Relaxed structures: amorphous Ti64Zr36 oxide

A learned potential made each cell by melting and quenching, and DFT then relaxed it at 0 K.

A cell of the glass, with its volume free (O68Ti22Zr12), relaxed in r2SCAN+rVV10:
102
Lattice="10.575 0 0 0 10.575 0 0 0 10.575" pbc="T T T"
O 10.109 2.193 0.169
O 1.403 7.318 0.162
O 7.214 1.72 0.304
O 1.668 4.407 0.447
O 1.063 10.368 0.446
Ti 7.662 5.378 0.547
Ti 8.771 8.272 0.536
O 5.408 7.856 0.559
Ti 3.056 3.232 0.748
O 7.447 9.526 0.815
O 5.088 10.444 1.057
O 3.715 6.022 1.235
Ti 1.796 6.246 1.447
Zr 2.896 10.533 1.412
O 8.518 3.9 1.469
Ti 6.814 0.569 1.646
O 1.621 2.111 1.559
O 8.492 6.707 1.715
Zr 10.532 3.456 2.028
O 6.45 5.178 2.028
O 0.126 5.505 2.02
O 4.143 3.658 2.145
O 9.844 8.796 2.097
Ti 5.359 8.717 2.275
O 3.581 8.905 2.596
Ti 4.695 5.453 2.816
O 8.207 0.473 2.907
O 6.354 2.09 2.867
O 1.463 7.365 2.935
O 3.583 1.22 2.968
O 1.457 10.311 3.125
Zr 7.408 3.917 3.323
Zr 9.999 6.997 3.287
O 5.599 7.2 3.346
O 6.131 9.933 3.4
O 10.363 1.671 3.478
O 1.299 3.751 3.578
Zr 9.92 10.178 3.578
Ti 4.584 2.55 3.814
O 3.292 5.783 3.842
O 9.366 3.87 3.857
Zr 1.81 1.697 4.026
O 8.481 8.153 4.221
O 5.467 4.232 4.258
Zr 2.38 8.734 4.307
Ti 7.067 0.802 4.555
Ti 6.974 7.329 4.693
O 7.402 5.579 4.824
O 0.31 8.774 4.824
O 3.186 3.021 4.884
O 5.273 1.386 5.061
O 7.56 2.624 5.063
Zr 1.912 5.033 5.059
O 0.038 6.08 5.08
Ti 9.449 2.568 5.217
O 8.903 0.594 5.358
O 4.115 8.706 5.433
O 2.457 0.15 5.548
O 2.16 7.137 5.805
O 0.671 2.05 5.88
O 6.676 10.418 6.183
Ti 6.015 4.721 6.292
Zr 4.5 10.502 6.276
O 4.703 5.866 6.401
O 6.695 7.804 6.384
Zr 0.157 7.689 6.594
O 9.382 3.746 6.68
O 2.273 4.543 6.969
O 9.61 9.342 7.095
Ti 1.673 1.348 7.264
Zr 3.643 7.447 7.277
Ti 8.225 10.371 7.332
O 3.512 1.516 7.388
O 5.579 3.266 7.354
O 9.098 6.833 7.44
O 7.16 5.413 7.565
Ti 9.108 4.981 7.918
O 4.194 9.352 7.902
O 1.617 8.167 7.995
Ti 7.301 7.37 8.069
O 8.645 1.287 8.367
O 1.143 0.185 8.558
Ti 4.639 2.36 8.588
O 1.392 2.656 8.623
O 0.292 5.307 8.571
O 7.25 9.23 8.559
Ti 1.957 4.637 8.702
O 5.42 7.383 8.704
O 3.206 6.15 8.933
O 5.521 0.86 8.97
O 8.442 4.153 9.491
O 3.769 3.717 9.634
Ti 1.292 8.895 9.702
Zr 5.278 9.466 9.663
Ti 8.516 2.339 9.832
O 7.994 6.881 9.905
O 10.009 8.764 9.89
Ti 1.131 1.398 10.117
Ti 4.718 6.305 10.144
O 6.01 5.135 10.187
O 3.189 9.271 10.278
O 3.083 1.481 10.413
